Relaxed crystal structures

MgBe3O4 (Pmn21), relaxed in r2SCAN:
{"group": "Pmn2_1", "cell": {"a": 5.713, "b": 4.919, "c": 4.506}, "sites": [["Be", "4b", 0.2486, 0.3427, 0], ["Be", "2a", 0, 0.1922, 0.4995], ["Mg", "2a", 0, 0.8394, -0.0165], ["O", "4b", 0.2767, 0.6476, 0.8618], ["O", "2a", 0, 0.2159, 0.8637], ["O", "2a", 0, 0.8482, 0.426]]}

B3O4F (P21), relaxed in r2SCAN:
{"group": "P2_1", "cell": {"a": 4.575, "b": 4.154, "c": 6.82, "beta": 108.67}, "sites": [["B", "2a", 0.8353, 0, 0.906], ["B", "2a", 0.0715, -0.0079, 0.3008], ["B", "2a", 0.6778, -0.007, 0.5053], ["O", "2a", 0.9577, 0.3403, 0.9072], ["O", "2a", 0.1443, 0.3403, 0.2858], ["O", "2a", 0.6401, 0.3401, 0.5524], ["O", "2a", 0.185, 0.4336, 0.642], ["F", "2a", 0.4598, 0.5041, 0.0978]]}

B3O4F (Cmc21), relaxed in r2SCAN:
{"group": "Cmc2_1", "cell": {"a": 12.538, "b": 4.817, "c": 4.225}, "sites": [["B", "8b", 0.1998, 0.1508, 0.4335], ["B", "4a", 0, 0.2382, 0.3452], ["O", "8b", 0.2678, 0.375, 0.5923], ["O", "8b", 0.0937, 0.1987, 0.4948], ["F", "4a", 0, 0.6868, 0.5413]]}

B3O4F (P21/c), relaxed in r2SCAN:
{"group": "P2_1/c", "cell": {"a": 7.236, "b": 8.716, "c": 6.999, "beta": 115.65}, "sites": [["B", "4e", 0.8367, 0.0898, 0.1875], ["B", "4e", 0.9771, 0.3428, 0.2648], ["B", "4e", 0.6223, 0.3022, 0.1635], ["O", "4e", -0.0005, 0.1887, 0.2381], ["O", "4e", 0.789, 0.3982, 0.2386], ["O", "4e", 0.6448, 0.1485, 0.1398], ["O", "4e", 0.1412, 0.4353, 0.3103], ["F", "4e", 0.4396, 0.3585, 0.1172]]}

B3O4F (Pnma), relaxed in r2SCAN:
{"group": "Pnma", "cell": {"a": 8.703, "b": 5.392, "c": 8.027}, "sites": [["B", "4c", 0.1064, 0.25, 0.2312], ["B", "4c", 0.1439, 0.25, 0.939], ["B", "4c", 0.3602, 0.25, 0.1164], ["O", "4c", 0.0156, 0.25, 0.3686], ["O", "4c", 0.0462, 0.25, 0.0723], ["O", "4c", 0.2632, 0.25, 0.252], ["O", "4c", 0.2993, 0.25, 0.9579], ["F", "4c", 0.0844, 0.25, 0.7869]]}
